Relaxed structures from a DFT study of the Σ5 (430)/(100)[001] asymmetric tilt grain boundary in fcc Cu

They can include metastable forms and reference structures, such as a clean host or a free molecule. Learned potentials proposed many of the starting structures, and made any amorphous part.

One form of the boundary (Cu70), relaxed in r2SCAN:
70
Lattice="3.5757 0 0 1.7878 8.9391 -0.0011 -1.7878 -1.1633 25.6155" pbc="T T T"
Cu 1.788 0 0
Cu 1.788 2.508 0.364
Cu 1.788 5.006 0.72
Cu 1.788 7.511 1.047
Cu 3.576 1.074 1.44
Cu 3.576 3.583 1.797
Cu 3.576 6.074 2.144
Cu 3.576 8.592 2.498
Cu 1.788 2.152 2.851
Cu 1.788 4.653 3.246
Cu 1.788 7.167 3.5
Cu 0 0.709 3.954
Cu 3.576 3.212 4.322
Cu 3.576 5.721 4.7
Cu 3.576 8.312 5.034
Cu 1.788 1.76 5.282
Cu 1.788 4.22 5.717
Cu 1.788 6.954 5.859
Cu 0 0.391 6.935
Cu 3.576 3.882 7.412
Cu 3.576 7.441 7.437
Cu 1.788 2.179 7.534
Cu 1.788 5.589 7.697
Cu 1.788 0.322 9.119
Cu 0 2.057 9.216
Cu 1.788 7.533 9.189
Cu 1.788 3.841 9.327
Cu 3.576 5.676 9.317
Cu 0 0.313 10.997
Cu 1.788 2.053 11.032
Cu 1.788 5.698 11.032
Cu 3.576 7.504 10.993
Cu 3.576 3.858 11.058
Cu 1.788 0.293 12.817
Cu 0 2.071 12.825
Cu 1.788 3.886 12.808
Cu 3.576 5.702 12.791
Cu 1.788 7.48 12.798
Cu 0 0.268 14.622
Cu 1.788 2.074 14.583
Cu 0 3.915 14.557
Cu 1.788 5.72 14.583
Cu 3.576 7.459 14.618
Cu 0 2.097 16.299
Cu 1.788 3.932 16.289
Cu 1.788 0.239 16.426
Cu 3.576 5.716 16.399
Cu 1.788 7.451 16.496
Cu 1.788 2.183 17.919
Cu 1.788 5.593 18.081
Cu 0 0.331 18.178
Cu 0 3.891 18.203
Cu 3.576 7.382 18.68
Cu 1.788 0.819 19.757
Cu 1.788 3.553 19.898
Cu 1.788 6.013 20.333
Cu 0 -0.539 20.582
Cu 0 2.051 20.915
Cu 0 4.561 21.293
Cu 3.576 7.063 21.661
Cu 1.788 0.605 22.116
Cu 1.788 3.12 22.37
Cu 1.788 5.62 22.764
Cu 0 -0.82 23.118
Cu 0 1.699 23.472
Cu 0 4.19 23.818
Cu 0 6.699 24.175
Cu 1.788 0.261 24.568
Cu 1.788 2.767 24.895
Cu 1.788 5.265 25.251
